Relaxed crystal structures

Rb2KYF6 (P21/c), relaxed in r2SCAN:
{"group": "P2_1/c", "cell": {"a": 6.475, "b": 6.642, "c": 11.203, "beta": 124.95}, "sites": [["Rb", "4e", 0.2347, 0.0451, 0.7481], ["K", "2a", 0, 0, 0], ["Y", "2d", 0.5, 0, 0.5], ["F", "4e", 0.1894, 0.1868, 0.458], ["F", "4e", 0.2626, 0.7353, 0.4451], ["F", "4e", 0.3649, 0.038, 0.2736]]}

Na3YF6 (P21/c), relaxed in r2SCAN:
{"group": "P2_1/n", "cell": {"a": 5.728, "b": 5.881, "c": 8.341, "beta": 92.03}, "sites": [["Y", "2a", 0, 0, 0], ["Na", "2d", 0, 0, 0.5], ["Na", "4e", 0.5143, 0.9463, 0.2284], ["F", "4e", 0.1391, 0.0882, 0.2382], ["F", "4e", 0.6814, 0.1772, 0.0503], ["F", "4e", 0.1782, 0.2974, 0.9067]]}

Na2LiYF6 (P21/c), relaxed in r2SCAN:
{"group": "P2_1/n", "cell": {"a": 5.474, "b": 5.643, "c": 8.276, "beta": 94.03}, "sites": [["Y", "2a", 0, 0, 0], ["Li", "2d", 0, 0, 0.5], ["Na", "4e", 0.5366, 0.9387, 0.2396], ["F", "4e", 0.141, 0.065, 0.2477], ["F", "4e", 0.6886, 0.2099, 0.0637], ["F", "4e", 0.21, 0.3009, 0.9225]]}

KYBeF6 (P21/m), relaxed in r2SCAN:
{"group": "P2_1/m", "cell": {"a": 6.306, "b": 5.821, "c": 7.362, "beta": 119.34}, "sites": [["K", "2e", 0.6379, 0.75, 0.2075], ["Y", "2e", 0.0658, 0.25, 0.1796], ["Be", "2e", 0.2688, 0.75, 0.5348], ["F", "4f", 0.2191, 0.0019, 0.0381], ["F", "4f", 0.1316, 0.5367, 0.4035], ["F", "2e", 0.5329, 0.75, 0.5813], ["F", "2e", 0.2562, 0.75, 0.7406]]}

LiCaYF6 (P3), relaxed in r2SCAN:
{"group": "P3", "cell": {"a": 5.731, "c": 3.604}, "sites": [["Ca", "1b", "1/3", "2/3", 0], ["Y", "1c", "2/3", "1/3", 0.5167], ["Li", "1a", 0, 0, 0.2608], ["F", "3d", 0.3854, 0.2932, 0.0163], ["F", "3d", 0.6309, 0.706, 0.5013]]}

NaYBeF6 (P21/m), relaxed in r2SCAN:
{"group": "P2_1/m", "cell": {"a": 5.992, "b": 5.886, "c": 7.191, "beta": 119.37}, "sites": [["Na", "2e", 0.6112, 0.75, 0.139], ["Y", "2e", 0.0642, 0.25, 0.1828], ["Be", "2e", 0.2623, 0.75, 0.5212], ["F", "4f", 0.2402, 0.0012, 0.0454], ["F", "4f", 0.1069, 0.5455, 0.3854], ["F", "2e", 0.5327, 0.75, 0.5514], ["F", "2e", 0.2748, 0.75, 0.7433]]}
